Relaxed structures: I-42d CuGaSe2(101) on P21/c La2SiO5(100)

3 cells of CuGaSe2(101) on 2 of La2SiO5(100), with [11-1] along [001]; the film is strained by +3.3% and −1.9% in the plane and −0.3% along its normal. The learned potential PET-MAD placed the film on the substrate, for up to three pairs of terminations. DFT then relaxed up to 6 Å on each side of the interface, with the rest of the substrate held and the rest of the film rigid, and the same atoms of each slab alone.

The interface (30 Cu, 30 Ga, 48 La, 120 O, 60 Se and 24 Si atoms), relaxed in r2SCAN+rVV10:
312
Lattice="7.0117 0 0 0 15.003 0 0 0 64" pbc="T T F"
O 3.188 2.057 6.944
O 5.381 4.184 6.903
La 3.077 4.416 6.922
La 6.583 6.833 6.92
O 1.875 7.061 6.901
O 3.188 9.559 6.944
O 5.381 11.686 6.903
La 3.077 11.918 6.922
La 6.583 14.335 6.92
O 1.875 14.562 6.901
O 6.694 1.685 6.954
O 6.694 9.187 6.954
Si 2.995 0.573 7.533
Si 6.502 3.172 7.538
Si 2.995 8.075 7.533
Si 6.502 10.673 7.538
O 0.812 4.177 7.57
O 4.316 7.069 7.57
O 0.812 11.678 7.57
O 4.316 14.571 7.57
O 2.751 0.82 9.176
O 6.256 2.931 9.181
O 3.131 4.634 9.173
O 6.638 6.611 9.173
O 2.751 8.322 9.176
O 6.256 10.433 9.181
O 3.131 12.136 9.173
O 6.638 14.112 9.173
La 0.793 4.695 10.056
La 4.298 6.557 10.055
La 0.793 12.196 10.056
La 4.298 14.059 10.055
La 0.518 1.007 10.299
La 4.025 2.742 10.303
La 0.518 8.509 10.299
La 4.025 10.243 10.303
O 5.261 0.927 11.184
O 1.755 2.817 11.186
O 5.261 8.428 11.184
O 1.755 10.319 11.186
O 5.526 4.762 11.254
O 2.02 6.491 11.254
O 5.526 12.263 11.254
O 2.02 13.992 11.254
O 0.614 0.531 12.766
O 4.12 3.22 12.766
Si 5.333 4.335 12.817
Si 1.827 6.917 12.817
O 0.614 8.032 12.766
O 4.12 10.722 12.766
Si 5.333 11.837 12.817
Si 1.827 14.418 12.817
O 3.093 0.281 13.395
O 6.598 3.47 13.395
O 3.093 7.782 13.395
O 6.598 10.972 13.395
La 5.428 1.155 13.613
La 1.922 2.596 13.613
La 5.428 8.656 13.613
La 1.922 10.098 13.613
O 1.589 5.646 13.772
O 5.095 5.607 13.772
O 1.589 13.147 13.772
O 5.095 13.108 13.772
O 0.286 1.856 15.403
O 3.792 1.895 15.403
O 0.286 9.357 15.403
O 3.792 9.396 15.403
La 6.964 4.905 15.562
La 3.458 6.347 15.562
La 6.964 12.407 15.562
La 3.458 13.848 15.562
O 2.288 4.032 15.78
O 5.793 7.221 15.78
O 2.288 11.533 15.78
O 5.793 14.722 15.78
Si 0.047 0.585 16.358
Si 3.553 3.166 16.358
O 4.766 4.281 16.409
O 1.26 6.971 16.409
Si 0.047 8.086 16.358
Si 3.553 10.668 16.358
O 4.766 11.783 16.409
O 1.26 14.472 16.409
O 6.862 0.994 17.935
O 3.356 2.757 17.935
O 6.862 8.495 17.935
O 3.356 10.259 17.935
O 0.116 4.699 17.99
O 3.622 6.553 17.99
O 0.116 12.201 17.99
O 3.622 14.055 17.99
La 4.862 4.686 18.883
La 1.357 6.566 18.883
La 4.862 12.187 18.883
La 1.357 14.068 18.883
La 4.567 0.935 19.086
La 1.062 2.816 19.086
La 4.567 8.437 19.086
La 1.062 10.317 19.086
O 2.303 0.948 19.979
O 5.808 2.802 19.979
O 2.568 4.744 20.034
O 6.074 6.508 20.034
O 2.303 8.45 19.979
O 5.808 10.304 19.979
O 2.568 12.246 20.034
O 6.074 14.009 20.034
O 4.664 0.531 21.56
O 1.158 3.22 21.56
Si 2.371 4.335 21.611
Si 5.877 6.917 21.611
O 4.664 8.032 21.56
O 1.158 10.722 21.56
Si 2.371 11.837 21.611
Si 5.877 14.418 21.611
O 0.131 0.281 22.189
O 3.637 3.47 22.189
O 0.131 7.782 22.189
O 3.637 10.972 22.189
La 2.466 1.155 22.406
La 5.972 2.596 22.406
La 2.466 8.656 22.406
La 5.972 10.098 22.406
O 2.132 5.607 22.566
O 5.638 5.646 22.566
O 2.132 13.108 22.566
O 5.638 13.147 22.566
O 0.83 1.895 24.197
O 4.335 1.856 24.197
O 0.83 9.396 24.197
O 4.335 9.357 24.197
La 4.002 4.905 24.356
La 0.496 6.347 24.356
La 4.002 12.407 24.356
La 0.496 13.848 24.356
O 6.337 4.032 24.574
O 2.831 7.221 24.574
O 6.337 11.533 24.574
O 2.831 14.722 24.574
Si 4.097 0.585 25.152
Si 0.591 3.166 25.152
O 1.804 4.281 25.203
O 5.31 6.971 25.203
Si 4.097 8.086 25.152
Si 0.591 10.668 25.152
O 1.804 11.783 25.203
O 5.31 14.472 25.203
O 3.91 0.999 26.722
O 0.386 2.751 26.727
O 3.898 8.532 26.706
O 0.384 10.257 26.727
O 4.174 4.664 26.831
O 0.684 6.556 26.823
O 4.154 12.164 26.776
O 0.659 14.046 26.768
La 5.433 6.494 27.646
La 5.387 14.002 27.628
La 1.893 12.226 27.675
La 1.933 4.751 27.787
La 1.618 0.917 27.866
La 5.145 2.795 27.944
La 1.602 8.468 27.935
La 5.098 10.286 27.904
O 3.265 6.841 28.733
O 6.302 0.867 28.766
O 2.814 2.765 28.767
O 6.258 8.372 28.814
O 2.799 10.353 28.824
O 6.651 12.174 28.837
O 3.177 14.107 28.793
O 6.706 4.541 28.933
O 1.583 0.388 30.318
Si 2.83 6.795 30.329
O 5.123 10.725 30.329
O 1.519 7.792 30.368
Si 6.429 11.736 30.418
Si 2.905 14.394 30.417
O 5.128 3.233 30.475
O 2.539 5.216 30.497
Si 6.406 4.299 30.556
O 4.019 0.415 31.042
La 6.332 0.633 31.048
La 2.87 2.898 31.046
O 0.587 10.747 30.958
La 6.316 8.11 31.093
La 2.88 10.627 31.138
O 2.753 12.934 31.085
O 6.193 5.749 31.212
O 6.165 13.129 31.232
O 0.487 3.27 31.284
O 3.898 7.656 31.26
Cu 5.461 12.715 32.991
Cu 3.236 7.498 33.149
Cu 0.445 2.725 33.193
Se 1.212 0.537 33.533
Se 3.402 5.175 33.455
Se 5.693 10.39 33.457
Cu 5.31 5.956 34.495
Cu 0.735 10.858 34.502
Cu 3.246 0.903 34.608
Se 2.342 9.069 34.653
Se 4.754 14.114 34.703
Se 6.957 4.237 34.86
Ga 2.313 4.641 35.448
Ga 4.622 9.682 35.421
Ga 0.025 14.707 35.412
Se 5.793 7.631 36.031
Se 1.174 12.615 35.992
Se 3.488 2.611 36.144
Ga 1.123 8.102 36.609
Ga 3.505 13.122 36.602
Ga 5.816 3.1 36.657
Se 2.329 6.138 37.341
Se 4.665 11.131 37.338
Se 7 1.114 37.358
Cu 6.988 11.628 37.834
Cu 2.266 1.587 37.909
Cu 4.63 6.612 37.863
Se 5.817 4.636 38.518
Se 1.143 9.636 38.518
Se 3.48 14.637 38.518
Cu 5.775 0.085 39.116
Cu 1.101 5.086 39.116
Cu 3.438 10.087 39.116
Se 2.329 3.108 39.74
Se 4.667 8.109 39.74
Se 7.004 13.11 39.74
Ga 4.653 3.584 40.377
Ga 6.99 8.585 40.377
Ga 2.315 13.586 40.377
Se 5.85 1.57 41.006
Se 1.176 6.571 41.006
Se 3.513 11.572 41.006
Ga 1.162 2.095 41.612
Ga 3.499 7.096 41.612
Ga 5.836 12.097 41.612
Se 2.353 0.085 42.276
Se 4.69 5.086 42.276
Se 0.016 10.087 42.276
Cu 4.648 0.584 42.841
Cu 6.985 5.585 42.841
Cu 2.311 10.586 42.841
Se 1.193 3.614 43.495
Se 3.53 8.615 43.495
Se 5.867 13.616 43.495
Cu 3.488 4.064 44.093
Cu 5.825 9.065 44.093
Cu 1.151 14.066 44.093
Se 4.717 2.087 44.717
Se 0.042 7.088 44.717
Se 2.38 12.089 44.717
Ga 0.029 2.562 45.355
Ga 2.366 7.564 45.355
Ga 4.703 12.565 45.355
Se 1.226 0.549 45.983
Se 3.563 5.55 45.983
Se 5.9 10.551 45.983
Ga 3.549 1.073 46.589
Ga 5.886 6.074 46.589
Ga 1.212 11.075 46.589
Se 0.066 4.064 47.253
Se 2.403 9.065 47.253
Se 4.74 14.066 47.253
Cu 2.361 4.563 47.819
Cu 4.698 9.564 47.819
Cu 0.024 14.565 47.819
Se 3.58 2.592 48.472
Se 5.918 7.593 48.472
Se 1.243 12.594 48.472
Cu 5.875 3.042 49.07
Cu 1.201 8.043 49.07
Cu 3.538 13.044 49.07
Se 0.092 1.065 49.694
Se 2.43 6.066 49.694
Se 4.767 11.067 49.694
Ga 2.416 1.541 50.332
Ga 4.753 6.542 50.332
Ga 0.079 11.543 50.332
Se 5.951 4.528 50.96
Se 1.276 9.529 50.96
Se 3.613 14.53 50.96
Ga 5.937 0.051 51.566
Ga 1.262 5.052 51.566
Ga 3.599 10.053 51.566
Se 2.436 3.045 52.225
Se 4.773 8.046 52.225
Se 0.098 13.047 52.225
Cu 4.734 3.509 52.794
Cu 0.06 8.51 52.794
Cu 2.397 13.511 52.794
Se 5.959 1.552 53.455
Se 1.285 6.553 53.455
Se 3.622 11.554 53.455
Cu 1.213 2.16 54.113
Cu 3.55 7.161 54.113
Cu 5.887 12.162 54.113
Se 2.458 0.128 54.57
Se 4.795 5.129 54.57
Se 0.12 10.13 54.57
Ga 4.81 0.504 55.355
Ga 0.136 5.505 55.355
Ga 2.473 10.507 55.355
Ga 3.57 3.655 55.96
Ga 5.907 8.655 55.96
Ga 1.232 13.656 55.96
Se 1.215 3.485 56.117
Se 3.552 8.486 56.117
Se 5.889 13.487 56.117
Se 4.75 2.057 57.151
Se 0.076 7.058 57.151
Se 2.413 12.059 57.151

The strained slab of I-42d CuGaSe2(101) alone (30 Cu, 30 Ga and 60 Se atoms), relaxed in r2SCAN+rVV10:
120
Lattice="7.0117 0 0 0 15.003 0 0 0 38.4" pbc="T T F"
Se 1.12 0.211 7.254
Se 3.457 5.213 7.254
Se 5.794 10.214 7.254
Cu 0.608 2.292 7.885
Cu 2.945 7.293 7.885
Cu 5.282 12.294 7.885
Cu 2.892 1.031 8.516
Cu 5.229 6.032 8.516
Cu 0.555 11.033 8.516
Se 7.001 4.265 8.8
Se 2.326 9.267 8.8
Se 4.664 14.268 8.8
Ga 2.385 4.695 9.324
Ga 4.722 9.696 9.324
Ga 0.048 14.697 9.324
Se 3.513 2.646 10.071
Se 5.85 7.647 10.071
Se 1.175 12.648 10.071
Ga 5.864 3.123 10.642
Ga 1.19 8.124 10.642
Ga 3.527 13.125 10.642
Se 0.027 1.116 11.312
Se 2.364 6.117 11.312
Se 4.701 11.118 11.312
Cu 2.307 1.623 11.872
Cu 4.644 6.624 11.871
Cu 6.981 11.625 11.871
Se 5.853 4.656 12.521
Se 1.179 9.657 12.521
Se 3.516 14.658 12.521
Cu 5.811 0.105 13.119
Cu 1.136 5.106 13.119
Cu 3.474 10.107 13.119
Se 2.365 3.129 13.743
Se 4.702 8.13 13.743
Se 0.028 13.131 13.743
Ga 4.689 3.604 14.381
Ga 0.014 8.605 14.381
Ga 2.351 13.607 14.381
Se 5.886 1.591 15.009
Se 1.212 6.592 15.009
Se 3.549 11.593 15.009
Ga 1.198 2.115 15.615
Ga 3.535 7.116 15.615
Ga 5.872 12.117 15.615
Se 2.389 0.105 16.279
Se 4.726 5.106 16.279
Se 0.052 10.107 16.279
Cu 4.684 0.604 16.845
Cu 0.009 5.605 16.845
Cu 2.347 10.606 16.845
Se 1.229 3.634 17.498
Se 3.566 8.635 17.498
Se 5.903 13.636 17.498
Cu 3.524 4.084 18.096
Cu 5.861 9.085 18.096
Cu 1.187 14.086 18.096
Se 4.753 2.107 18.721
Se 0.078 7.108 18.721
Se 2.415 12.109 18.721
Ga 0.064 2.583 19.358
Ga 2.402 7.584 19.358
Ga 4.739 12.585 19.358
Se 1.262 0.569 19.986
Se 3.599 5.57 19.986
Se 5.936 10.571 19.986
Ga 3.585 1.093 20.593
Ga 5.922 6.094 20.593
Ga 1.248 11.095 20.593
Se 0.102 4.084 21.256
Se 2.439 9.085 21.256
Se 4.776 14.086 21.256
Cu 2.397 4.583 21.822
Cu 4.734 9.584 21.822
Cu 0.06 14.585 21.822
Se 3.616 2.612 22.475
Se 5.954 7.613 22.475
Se 1.279 12.614 22.475
Cu 5.911 3.062 23.073
Cu 1.237 8.064 23.073
Cu 3.574 13.065 23.073
Se 0.128 1.085 23.698
Se 2.466 6.086 23.698
Se 4.803 11.087 23.698
Ga 2.452 1.561 24.335
Ga 4.789 6.562 24.335
Ga 0.115 11.563 24.335
Se 5.987 4.548 24.963
Se 1.312 9.549 24.963
Se 3.649 14.55 24.963
Ga 5.973 0.072 25.57
Ga 1.298 5.073 25.57
Ga 3.635 10.074 25.57
Se 2.471 3.065 26.228
Se 4.809 8.066 26.228
Se 0.134 13.067 26.228
Cu 4.77 3.53 26.797
Cu 0.096 8.531 26.797
Cu 2.433 13.532 26.797
Se 5.995 1.572 27.458
Se 1.321 6.573 27.458
Se 3.658 11.574 27.458
Cu 1.248 2.18 28.116
Cu 3.586 7.181 28.116
Cu 5.923 12.182 28.116
Se 2.494 0.149 28.573
Se 4.831 5.15 28.573
Se 0.156 10.151 28.573
Ga 4.846 0.525 29.358
Ga 0.171 5.526 29.358
Ga 2.509 10.527 29.358
Ga 3.606 3.675 29.963
Ga 5.943 8.676 29.963
Ga 1.268 13.677 29.963
Se 1.251 3.505 30.12
Se 3.588 8.506 30.12
Se 5.925 13.507 30.12
Se 4.786 2.077 31.154
Se 0.112 7.078 31.154
Se 2.449 12.079 31.154

The interface (30 Cu, 30 Ga, 48 La, 120 O, 60 Se and 24 Si atoms), relaxed in r2SCAN+rVV10:
312
Lattice="7.0117 0 0 0 15.003 0 0 0 64" pbc="T T F"
O 6.694 1.685 6.925
O 3.188 2.057 6.915
O 5.381 4.184 6.875
La 3.077 4.416 6.894
La 6.583 6.833 6.892
O 1.875 7.061 6.873
O 6.694 9.187 6.925
O 3.188 9.559 6.915
O 5.381 11.686 6.875
La 3.077 11.918 6.894
La 6.583 14.335 6.892
O 1.875 14.562 6.873
Si 2.995 0.573 7.505
Si 6.502 3.172 7.51
O 0.812 4.177 7.542
O 4.316 7.069 7.542
Si 2.995 8.075 7.505
Si 6.502 10.673 7.51
O 0.812 11.678 7.542
O 4.316 14.571 7.542
O 2.751 0.82 9.148
O 3.131 4.634 9.145
O 6.638 6.611 9.144
O 2.751 8.322 9.148
O 3.131 12.136 9.145
O 6.638 14.112 9.144
O 6.256 2.931 9.153
O 6.256 10.433 9.153
La 0.793 4.695 10.028
La 4.298 6.557 10.027
La 0.793 12.196 10.028
La 4.298 14.059 10.027
La 0.518 1.007 10.271
La 4.025 2.742 10.275
La 0.518 8.509 10.271
La 4.025 10.243 10.275
O 5.261 0.927 11.156
O 1.755 2.817 11.158
O 5.526 4.762 11.226
O 2.02 6.491 11.225
O 5.261 8.428 11.156
O 1.755 10.319 11.158
O 5.526 12.263 11.226
O 2.02 13.992 11.225
O 0.614 0.531 12.738
O 4.12 3.22 12.738
O 0.614 8.032 12.738
O 4.12 10.722 12.738
Si 5.333 4.335 12.789
Si 1.827 6.917 12.789
Si 5.333 11.837 12.789
Si 1.827 14.418 12.789
O 3.093 0.281 13.367
O 6.598 3.47 13.367
O 3.093 7.782 13.367
O 6.598 10.972 13.367
La 5.428 1.155 13.584
La 1.922 2.596 13.584
La 5.428 8.656 13.584
La 1.922 10.098 13.584
O 1.589 5.646 13.744
O 5.095 5.607 13.744
O 1.589 13.147 13.744
O 5.095 13.108 13.744
O 0.286 1.856 15.375
O 3.792 1.895 15.375
O 0.286 9.357 15.375
O 3.792 9.396 15.375
La 6.964 4.905 15.534
La 3.458 6.347 15.534
La 6.964 12.407 15.534
La 3.458 13.848 15.534
O 2.288 4.032 15.752
O 5.793 7.221 15.752
O 2.288 11.533 15.752
O 5.793 14.722 15.752
Si 0.047 0.585 16.33
Si 3.553 3.166 16.33
Si 0.047 8.086 16.33
Si 3.553 10.668 16.33
O 4.766 4.281 16.381
O 1.26 6.971 16.381
O 4.766 11.783 16.381
O 1.26 14.472 16.381
O 6.862 0.994 17.906
O 3.356 2.757 17.906
O 6.862 8.495 17.906
O 3.356 10.259 17.906
O 0.116 4.699 17.962
O 3.622 6.553 17.962
O 0.116 12.201 17.962
O 3.622 14.055 17.962
La 4.862 4.686 18.855
La 1.357 6.566 18.855
La 4.862 12.187 18.855
La 1.357 14.068 18.855
La 4.567 0.935 19.058
La 1.062 2.816 19.058
La 4.567 8.437 19.058
La 1.062 10.317 19.058
O 2.303 0.948 19.95
O 5.808 2.802 19.95
O 2.568 4.744 20.006
O 6.074 6.508 20.006
O 2.303 8.45 19.95
O 5.808 10.304 19.95
O 2.568 12.246 20.006
O 6.074 14.009 20.006
O 4.664 0.531 21.532
O 1.158 3.22 21.532
O 4.664 8.032 21.532
O 1.158 10.722 21.532
Si 2.371 4.335 21.583
Si 5.877 6.917 21.583
Si 2.371 11.837 21.583
Si 5.877 14.418 21.583
O 0.131 0.281 22.16
O 3.637 3.47 22.16
O 0.131 7.782 22.16
O 3.637 10.972 22.16
La 2.466 1.155 22.378
La 5.972 2.596 22.378
La 2.466 8.656 22.378
La 5.972 10.098 22.378
O 2.132 5.607 22.538
O 5.638 5.646 22.538
O 2.132 13.108 22.538
O 5.638 13.147 22.538
O 0.83 1.895 24.168
O 4.335 1.856 24.168
O 0.83 9.396 24.168
O 4.335 9.357 24.168
La 4.002 4.905 24.328
La 0.496 6.347 24.328
La 4.002 12.407 24.328
La 0.496 13.848 24.328
O 6.337 4.032 24.546
O 2.831 7.221 24.546
O 6.337 11.533 24.546
O 2.831 14.722 24.546
Si 4.097 0.585 25.123
Si 0.591 3.166 25.123
Si 4.097 8.086 25.123
Si 0.591 10.668 25.123
O 1.804 4.281 25.175
O 5.31 6.971 25.175
O 1.804 11.783 25.175
O 5.31 14.472 25.175
O 3.916 1.008 26.688
O 0.36 2.78 26.714
O 3.917 8.538 26.677
O 0.389 10.251 26.689
O 0.661 14.024 26.747
O 4.166 4.649 26.809
O 0.635 6.508 26.79
O 4.158 12.153 26.756
La 5.384 6.502 27.626
La 5.408 13.982 27.619
La 1.904 12.221 27.664
La 1.601 0.91 27.81
La 1.899 4.729 27.791
La 1.623 8.438 27.807
La 5.109 2.785 27.923
La 5.127 10.297 27.862
O 3.125 6.737 28.55
O 6.279 0.856 28.733
O 2.822 2.725 28.686
O 6.362 8.4 28.722
O 3.212 14.17 28.715
O 2.802 10.314 28.77
O 6.674 12.04 28.783
O 6.529 4.778 29.16
Si 2.928 6.719 30.21
O 1.585 0.35 30.276
Si 2.898 14.344 30.338
O 2.526 5.164 30.402
O 1.709 7.834 30.416
O 5.135 10.68 30.356
Si 6.42 11.753 30.41
O 5.077 3.079 30.502
Si 6.378 4.081 30.648
O 2.68 12.825 30.835
O 4.275 7.37 30.852
La 6.323 0.616 31.032
La 2.786 2.719 30.98
O 0.507 2.976 30.987
La 6.425 8.24 30.954
La 2.854 10.556 31.034
O 0.537 10.719 31.026
O 6.177 13.206 31.045
O 3.961 0.305 31.13
O 6.229 5.211 31.858
Se 1.082 14.134 33.318
Se 3.232 4.667 33.364
Ga 5.621 4.786 33.554
Se 5.579 9.724 33.567
Se 2.12 7.934 34.196
Se 6.853 2.838 34.344
Se 4.515 12.906 34.307
Ga 3.009 14.699 34.476
Ga 0.577 9.62 34.782
Ga 2.059 3.542 35.07
Ga 4.363 8.357 35.103
Ga 6.712 13.491 35.128
Se 5.67 6.378 35.557
Se 3.379 1.587 35.814
Se 1.054 11.586 35.947
Cu 0.887 7.101 36.126
Cu 3.435 12.023 36.243
Cu 5.73 2.063 36.282
Se 6.798 0.023 36.993
Se 2.074 5.064 36.964
Se 4.435 9.943 36.964
Cu 2.107 0.472 37.524
Cu 4.42 5.512 37.461
Cu 6.734 10.415 37.554
Se 5.61 3.518 38.181
Se 0.954 8.443 38.163
Se 3.299 13.48 38.174
Ga 0.916 3.966 38.809
Ga 3.254 8.967 38.809
Ga 5.591 13.968 38.809
Se 2.114 1.952 39.437
Se 4.451 6.953 39.437
Se 6.788 11.954 39.437
Ga 4.437 2.477 40.044
Ga 6.774 7.478 40.044
Ga 2.1 12.479 40.044
Se 5.628 0.467 40.707
Se 0.954 5.468 40.707
Se 3.291 10.469 40.707
Cu 0.912 0.966 41.273
Cu 3.249 5.966 41.273
Cu 5.586 10.967 41.273
Se 4.468 3.996 41.927
Se 6.806 8.997 41.927
Se 2.131 13.998 41.927
Cu 6.763 4.446 42.525
Cu 2.089 9.447 42.525
Cu 4.426 14.448 42.525
Se 0.981 2.469 43.149
Se 3.318 7.47 43.149
Se 5.655 12.47 43.149
Ga 3.304 2.944 43.786
Ga 5.641 7.945 43.786
Ga 0.967 12.946 43.786
Se 4.501 0.93 44.414
Se 6.839 5.931 44.414
Se 2.164 10.932 44.414
Ga 6.825 1.455 45.021
Ga 2.15 6.456 45.021
Ga 4.487 11.457 45.021
Se 3.341 4.446 45.685
Se 5.679 9.447 45.685
Se 1.004 14.448 45.685
Cu 5.637 4.945 46.25
Cu 0.962 9.946 46.25
Cu 3.299 14.947 46.25
Se 6.856 2.974 46.904
Se 2.182 7.975 46.904
Se 4.519 12.976 46.904
Cu 2.139 3.424 47.502
Cu 4.476 8.425 47.502
Cu 6.814 13.426 47.502
Se 3.368 1.447 48.126
Se 5.705 6.448 48.126
Se 1.031 11.449 48.126
Ga 5.691 1.923 48.764
Ga 1.017 6.924 48.764
Ga 3.354 11.925 48.764
Se 2.214 4.91 49.392
Se 4.552 9.911 49.392
Se 6.889 14.912 49.392
Ga 2.2 0.433 49.998
Ga 4.538 5.434 49.998
Ga 6.875 10.435 49.998
Se 5.729 3.424 50.662
Se 1.054 8.425 50.662
Se 3.392 13.426 50.662
Cu 1.012 3.923 51.227
Cu 3.35 8.924 51.227
Cu 5.687 13.925 51.227
Se 2.232 1.952 51.881
Se 4.569 6.953 51.881
Se 6.906 11.954 51.881
Cu 4.516 2.405 52.476
Cu 6.853 7.406 52.476
Cu 2.179 12.407 52.476
Se 5.727 0.428 53.098
Se 1.052 5.429 53.098
Se 3.39 10.431 53.098
Ga 1.018 0.928 53.727
Ga 3.355 5.929 53.727
Ga 5.692 10.93 53.727
Se 4.598 3.933 54.328
Se 6.935 8.934 54.328
Se 2.261 13.935 54.328
Ga 6.912 4.508 55.065
Ga 2.238 9.509 55.065
Ga 4.575 14.51 55.065
Se 1.176 2.463 55.599
Se 3.514 7.465 55.599
Se 5.851 12.466 55.599
Cu 3.701 2.443 55.871
Cu 6.039 7.444 55.871
Cu 1.364 12.445 55.871
Cu 6.281 1.592 56.473
Cu 1.607 6.593 56.473
Cu 3.944 11.594 56.473
Se 4.367 0.633 57.154
Se 6.705 5.634 57.154
Se 2.03 10.635 57.154

The strained slab of I-42d CuGaSe2(101) alone (30 Cu, 30 Ga and 60 Se atoms), relaxed in r2SCAN+rVV10:
120
Lattice="7.0117 0 0 0 15.003 0 0 0 38.4" pbc="T T F"
Se 3.364 4.446 7.26
Se 5.701 9.449 7.259
Se 1.027 14.447 7.26
Se 6.875 2.873 8.255
Se 2.202 7.875 8.255
Se 4.538 12.874 8.255
Ga 5.33 4.633 8.477
Ga 0.654 9.634 8.476
Ga 2.992 14.634 8.477
Ga 2.08 3.506 9.021
Ga 4.418 8.508 9.02
Ga 6.754 13.508 9.021
Se 3.373 1.544 9.812
Se 5.711 6.545 9.813
Se 1.035 11.546 9.812
Cu 5.724 2.057 10.189
Cu 1.05 7.059 10.189
Cu 3.386 12.059 10.189
Se 6.809 0.009 10.942
Se 2.135 5.01 10.942
Se 4.472 10.01 10.941
Cu 2.095 0.459 11.532
Cu 4.433 5.46 11.532
Cu 6.769 10.461 11.532
Se 5.662 3.479 12.158
Se 0.987 8.481 12.158
Se 3.324 13.481 12.158
Ga 0.954 3.974 12.797
Ga 3.291 8.975 12.797
Ga 5.628 13.976 12.797
Se 2.151 1.961 13.425
Se 4.489 6.962 13.425
Se 6.826 11.963 13.425
Ga 4.475 2.485 14.031
Ga 6.812 7.486 14.031
Ga 2.138 12.487 14.031
Se 5.666 0.475 14.695
Se 0.992 5.476 14.695
Se 3.329 10.477 14.695
Cu 0.949 0.974 15.261
Cu 3.287 5.975 15.261
Cu 5.624 10.976 15.261
Se 4.506 4.004 15.914
Se 6.843 9.005 15.914
Se 2.169 14.006 15.914
Cu 6.801 4.454 16.512
Cu 2.127 9.455 16.512
Cu 4.464 14.456 16.512
Se 1.018 2.477 17.137
Se 3.355 7.478 17.137
Se 5.692 12.479 17.137
Ga 3.341 2.953 17.774
Ga 5.679 7.954 17.774
Ga 1.004 12.955 17.774
Se 4.539 0.939 18.402
Se 6.876 5.94 18.402
Se 2.202 10.941 18.402
Ga 6.862 1.463 19.009
Ga 2.188 6.464 19.009
Ga 4.525 11.465 19.009
Se 3.379 4.454 19.672
Se 5.716 9.455 19.672
Se 1.042 14.456 19.672
Cu 5.674 4.953 20.238
Cu 1 9.954 20.238
Cu 3.337 14.955 20.238
Se 6.893 2.982 20.892
Se 2.219 7.983 20.892
Se 4.556 12.984 20.892
Cu 2.177 3.432 21.49
Cu 4.514 8.433 21.49
Cu 6.851 13.434 21.49
Se 3.406 1.455 22.114
Se 5.743 6.456 22.114
Se 1.068 11.457 22.114
Ga 5.729 1.931 22.751
Ga 1.054 6.932 22.751
Ga 3.392 11.933 22.751
Se 2.252 4.918 23.38
Se 4.589 9.919 23.38
Se 6.926 14.92 23.38
Ga 2.238 0.442 23.986
Ga 4.575 5.442 23.986
Ga 6.912 10.444 23.986
Se 5.766 3.433 24.65
Se 1.092 8.434 24.65
Se 3.429 13.435 24.65
Cu 1.05 3.931 25.215
Cu 3.387 8.932 25.215
Cu 5.724 13.934 25.215
Se 2.269 1.961 25.869
Se 4.606 6.962 25.869
Se 6.944 11.963 25.869
Cu 4.553 2.414 26.464
Cu 6.891 7.415 26.464
Cu 2.216 12.416 26.464
Se 5.764 0.437 27.086
Se 1.09 5.438 27.086
Se 3.427 10.439 27.086
Ga 1.056 0.936 27.715
Ga 3.393 5.938 27.715
Ga 5.73 10.939 27.715
Se 4.636 3.941 28.316
Se 6.973 8.942 28.316
Se 2.298 13.943 28.316
Ga 6.95 4.516 29.053
Ga 2.275 9.517 29.053
Ga 4.612 14.518 29.053
Se 1.214 2.472 29.587
Se 3.551 7.473 29.587
Se 5.888 12.474 29.587
Cu 3.739 2.452 29.858
Cu 6.076 7.453 29.858
Cu 1.402 12.454 29.858
Cu 6.319 1.6 30.461
Cu 1.644 6.601 30.461
Cu 3.981 11.602 30.461
Se 4.405 0.641 31.142
Se 6.742 5.642 31.142
Se 2.068 10.643 31.142
